Relaxed structures: Pnnm CaCl2(010) on Fm-3m BaO(100)

6 cells of CaCl2(010) on 10 of BaO(100), with [001] along [01-2]; the film is strained by −0.6% and −0.7% in the plane and +0.8% along its normal. The learned potential PET-MAD placed the film on the substrate, for up to three pairs of terminations. DFT then relaxed up to 6 Å on each side of the interface, with the rest of the substrate held and the rest of the film rigid, and the same atoms of each slab alone.

The interface (70 Ba, 36 Ca, 72 Cl and 70 O atoms), relaxed in r2SCAN+rVV10:
248
Lattice="3.9007 11.702 0 -11.702 3.9007 0 0 0 51.84" pbc="T T F"
Ba -7.802 3.9 6.641
Ba -3.901 3.899 6.641
Ba -0.001 3.899 6.641
Ba -7.802 7.8 6.641
Ba -3.901 7.8 6.641
Ba -0.001 7.8 6.641
Ba -7.802 11.701 6.641
Ba -3.901 11.701 6.641
Ba -0.001 11.701 6.641
Ba 3.9 11.701 6.641
O -1.955 1.942 6.779
O -9.757 5.843 6.779
O -5.856 5.843 6.779
O -1.955 5.843 6.779
O 1.946 5.843 6.779
O -5.856 9.743 6.779
O -1.955 9.743 6.779
O 1.946 9.743 6.779
O -5.856 13.644 6.779
O -1.955 13.644 6.779
O -0.007 0.004 9.312
O -7.809 3.905 9.312
O -3.908 3.905 9.312
O -0.007 3.905 9.312
O -7.809 7.806 9.312
O -3.908 7.806 9.312
O -0.007 7.806 9.312
O -7.809 11.706 9.312
O -3.908 11.706 9.312
O -0.007 11.706 9.312
Ba -5.848 1.954 9.371
Ba -1.947 1.954 9.371
Ba -9.749 5.855 9.371
Ba -5.848 5.855 9.371
Ba -1.947 5.855 9.371
Ba -9.749 9.755 9.371
Ba -5.848 9.755 9.371
Ba -1.947 9.755 9.371
Ba 1.953 9.755 9.371
Ba -5.848 13.656 9.371
Ba 0 0 12.151
O -5.851 1.95 12.151
O -1.95 1.95 12.151
Ba -7.801 3.901 12.151
Ba -3.901 3.901 12.151
Ba 0 3.901 12.151
O -9.752 5.851 12.151
O -5.851 5.851 12.151
O -1.95 5.851 12.151
O 1.95 5.851 12.151
Ba -7.801 7.801 12.151
Ba -3.901 7.801 12.151
Ba 0 7.801 12.151
O -5.851 9.752 12.151
O -1.95 9.752 12.151
O 1.95 9.752 12.151
Ba -7.801 11.702 12.151
Ba -3.901 11.702 12.151
Ba 0 11.702 12.151
O -5.851 13.652 12.151
O 0 0 14.909
Ba -5.851 1.95 14.909
Ba -1.95 1.95 14.909
O -7.801 3.901 14.909
O -3.901 3.901 14.909
O 0 3.901 14.909
Ba -9.752 5.851 14.909
Ba -5.851 5.851 14.909
Ba -1.95 5.851 14.909
Ba 1.95 5.851 14.909
O -7.801 7.801 14.909
O -3.901 7.801 14.909
O 0 7.801 14.909
Ba -5.851 9.752 14.909
Ba -1.95 9.752 14.909
Ba 1.95 9.752 14.909
O -7.801 11.702 14.909
O -3.901 11.702 14.909
O 0 11.702 14.909
Ba -5.851 13.652 14.909
Ba 0 0 17.667
O -5.851 1.95 17.667
O -1.95 1.95 17.667
Ba -7.801 3.901 17.667
Ba -3.901 3.901 17.667
Ba 0 3.901 17.667
O -9.752 5.851 17.667
O -5.851 5.851 17.667
O -1.95 5.851 17.667
O 1.95 5.851 17.667
Ba -7.801 7.801 17.667
Ba -3.901 7.801 17.667
Ba 0 7.801 17.667
O -5.851 9.752 17.667
O -1.95 9.752 17.667
O 1.95 9.752 17.667
Ba -7.801 11.702 17.667
Ba -3.901 11.702 17.667
Ba 0 11.702 17.667
O -5.851 13.652 17.667
Ba -1.945 1.95 20.445
Ba -1.935 5.859 20.443
Ba -5.856 9.752 20.432
Ba -5.848 13.661 20.433
Ba -5.847 1.959 20.473
O -11.7 3.901 20.524
O -3.9 3.906 20.515
O 0.013 3.906 20.543
Ba -5.857 5.848 20.457
Ba 1.947 5.849 20.484
Ba -9.749 5.855 20.474
O -7.811 7.798 20.53
O -3.891 7.809 20.527
O 0.013 7.811 20.535
Ba 1.949 9.747 20.464
Ba -1.933 9.762 20.464
O -7.815 11.688 20.507
O -3.883 11.707 20.529
O 0 11.71 20.512
O -7.795 3.908 20.55
O -1.926 1.953 23.018
O -1.931 5.904 23.008
O -5.819 9.724 22.991
O -5.855 13.623 22.977
O -5.837 1.989 23.101
O -9.783 5.837 23.086
O -5.825 5.846 23.051
Ba -3.893 7.821 23.147
O -9.742 9.73 23.134
O 1.984 9.732 23.076
O -1.953 9.822 23.077
Ba -7.814 3.897 23.23
Ba -3.877 3.928 23.175
Ba -0.026 3.897 23.209
Ba -7.777 7.792 23.218
Ba -0.005 7.81 23.241
Ba -7.777 11.688 23.175
Ba -3.925 11.71 23.17
Ba 0.02 11.726 23.208
Ba -7.793 15.584 23.18
Cl -5.746 14.578 26.326
Cl -2.55 4.462 26.384
Cl -6.952 10.679 26.408
Cl -8.114 6.734 26.509
Cl -1.089 8.293 26.515
Cl 0.25 12.24 26.553
Ca -4.263 2.885 27.643
Ca -9.981 5.17 27.579
Ca -8.724 9.078 27.581
Ca -1.611 10.67 27.587
Ca -7.426 12.976 27.639
Ca -2.926 6.772 27.653
Cl 0.787 3.703 28.493
Cl -3.817 9.28 28.505
Cl -2.556 13.156 28.493
Cl -5.106 5.373 28.574
Cl 2.106 7.599 28.557
Cl 3.444 11.519 28.577
Cl -2.749 2.568 29.84
Cl -8.582 4.518 29.796
Cl -7.298 8.445 29.805
Cl -0.163 10.36 29.841
Cl -5.983 12.329 29.815
Cl -1.453 6.45 29.863
Ca -0.65 4.03 30.814
Ca -6.523 6.005 30.808
Ca 0.637 7.942 30.821
Ca -5.209 9.891 30.799
Ca 1.932 11.84 30.813
Ca -3.903 13.793 30.805
Cl 0.045 1.638 31.89
Cl -5.806 3.588 31.89
Cl 1.345 5.539 31.89
Cl -4.506 7.489 31.89
Cl 2.646 9.44 31.89
Cl -3.205 11.39 31.89
Cl -2.229 4.564 32.974
Cl -8.08 6.514 32.974
Cl -0.929 8.465 32.974
Cl -6.78 10.415 32.974
Cl 0.372 12.365 32.974
Cl -5.479 14.316 32.974
Ca -4.237 3.067 34.06
Ca -10.088 5.017 34.06
Ca -2.936 6.968 34.06
Ca -8.787 8.918 34.06
Ca -1.636 10.868 34.06
Ca -7.487 12.819 34.06
Cl 0.901 3.522 35.142
Cl -4.95 5.472 35.142
Cl 2.201 7.423 35.142
Cl -3.65 9.373 35.142
Cl 3.501 11.323 35.142
Cl -2.35 13.274 35.142
Cl -2.675 2.548 36.24
Cl -8.526 4.498 36.24
Cl -1.375 6.449 36.24
Cl -7.226 8.399 36.24
Cl -0.075 10.349 36.24
Cl -5.926 12.3 36.24
Ca -0.662 4.043 37.322
Ca -6.513 5.993 37.322
Ca 0.638 7.944 37.322
Ca -5.213 9.894 37.322
Ca 1.939 11.844 37.322
Ca -3.912 13.795 37.322
Cl 0.045 1.638 38.41
Cl -5.806 3.588 38.41
Cl 1.345 5.539 38.41
Cl -4.506 7.489 38.41
Cl 2.646 9.44 38.41
Cl -3.205 11.39 38.41
Cl -2.229 4.564 39.494
Cl -8.08 6.514 39.494
Cl -0.929 8.465 39.494
Cl -6.78 10.415 39.494
Cl 0.372 12.365 39.494
Cl -5.479 14.316 39.494
Ca -4.236 3.066 40.573
Ca -10.087 5.017 40.573
Ca -2.936 6.967 40.573
Ca -8.787 8.917 40.573
Ca -1.635 10.868 40.573
Ca -7.486 12.818 40.573
Cl 0.834 3.543 41.566
Cl -5.017 5.493 41.566
Cl 2.134 7.444 41.566
Cl -3.717 9.394 41.566
Cl 3.434 11.344 41.566
Cl -2.417 13.295 41.566
Cl -2.804 2.584 42.837
Cl -8.655 4.534 42.837
Cl -1.504 6.484 42.837
Cl -7.355 8.435 42.837
Cl -0.204 10.385 42.837
Cl -6.055 12.335 42.837
Ca -0.623 4.022 43.788
Ca -6.474 5.973 43.788
Ca 0.678 7.923 43.788
Ca -5.173 9.873 43.788
Ca 1.978 11.823 43.788
Ca -3.873 13.774 43.788
Cl -0.285 1.742 45.093
Cl -6.136 3.692 45.093
Cl 1.016 5.642 45.093
Cl -4.835 7.593 45.093
Cl 2.316 9.543 45.093
Cl -3.535 11.493 45.093

The strained slab of Pnnm CaCl2(010) alone (36 Ca and 72 Cl atoms), relaxed in r2SCAN+rVV10:
108
Lattice="3.9007 11.702 0 -11.702 3.9007 0 0 0 32" pbc="T T F"
Cl -2.495 4.654 6.599
Cl -8.345 6.6 6.606
Cl -1.181 8.553 6.609
Cl -7.036 10.498 6.612
Cl 0.124 12.45 6.619
Cl -5.735 14.4 6.607
Ca -4.134 3.037 7.903
Ca -9.987 4.98 7.904
Ca -2.829 6.936 7.901
Ca -8.684 8.882 7.902
Ca -1.53 10.836 7.903
Ca -7.38 12.783 7.902
Cl 0.832 3.546 8.847
Cl 2.135 7.449 8.846
Cl -3.718 9.4 8.845
Cl 3.437 11.348 8.849
Cl -2.42 13.3 8.844
Cl -5.016 5.5 8.85
Cl -2.679 2.557 10.127
Cl -8.528 4.506 10.125
Cl -1.377 6.455 10.126
Cl -7.23 8.406 10.126
Cl -0.08 10.359 10.128
Cl -5.928 12.309 10.127
Ca -0.594 4.029 11.116
Ca -6.446 5.979 11.118
Ca 0.707 7.929 11.117
Ca -5.145 9.88 11.116
Ca 2.006 11.831 11.116
Ca -3.844 13.781 11.117
Cl 0.112 1.626 12.198
Cl -5.739 3.576 12.198
Cl 1.413 5.527 12.198
Cl -4.438 7.477 12.198
Cl 2.713 9.427 12.198
Cl -3.138 11.378 12.198
Cl -2.162 4.552 13.282
Cl -8.013 6.502 13.282
Cl -0.861 8.452 13.282
Cl -6.712 10.403 13.282
Cl 0.439 12.353 13.282
Cl -5.412 14.303 13.282
Ca -4.17 3.055 14.368
Ca -10.021 5.005 14.368
Ca -2.869 6.955 14.368
Ca -8.72 8.906 14.368
Ca -1.569 10.856 14.368
Ca -7.42 12.806 14.368
Cl 0.968 3.51 15.45
Cl -4.883 5.46 15.45
Cl 2.268 7.41 15.45
Cl -3.583 9.361 15.45
Cl 3.568 11.311 15.45
Cl -2.283 13.261 15.45
Cl -2.608 2.536 16.548
Cl -8.459 4.486 16.548
Cl -1.308 6.436 16.548
Cl -7.159 8.387 16.548
Cl -0.008 10.337 16.548
Cl -5.859 12.287 16.548
Ca -0.595 4.031 17.631
Ca -6.446 5.981 17.631
Ca 0.706 7.931 17.631
Ca -5.146 9.882 17.631
Ca 2.006 11.832 17.631
Ca -3.845 13.782 17.631
Cl 0.112 1.626 18.719
Cl -5.739 3.576 18.719
Cl 1.413 5.527 18.719
Cl -4.438 7.477 18.719
Cl 2.713 9.427 18.719
Cl -3.138 11.378 18.719
Cl -2.162 4.552 19.803
Cl -8.013 6.502 19.803
Cl -0.861 8.452 19.803
Cl -6.712 10.403 19.803
Cl 0.439 12.353 19.803
Cl -5.412 14.303 19.803
Ca -4.169 3.054 20.882
Ca -10.02 5.004 20.882
Ca -2.869 6.955 20.882
Ca -8.72 8.905 20.882
Ca -1.568 10.855 20.882
Ca -7.419 12.806 20.882
Cl 0.901 3.531 21.875
Cl -4.95 5.481 21.875
Cl 2.201 7.432 21.875
Cl -3.65 9.382 21.875
Cl 3.502 11.332 21.875
Cl -2.349 13.282 21.875
Cl -2.737 2.571 23.146
Cl -8.588 4.522 23.146
Cl -1.437 6.472 23.146
Cl -7.288 8.422 23.146
Cl -0.137 10.373 23.146
Cl -5.988 12.323 23.146
Ca -0.556 4.01 24.096
Ca -6.407 5.96 24.096
Ca 0.745 7.911 24.096
Ca -5.106 9.861 24.096
Ca 2.045 11.811 24.096
Ca -3.806 13.762 24.096
Cl -0.217 1.729 25.401
Cl -6.068 3.68 25.401
Cl 1.083 5.63 25.401
Cl -4.768 7.58 25.401
Cl 2.383 9.531 25.401
Cl -3.468 11.481 25.401
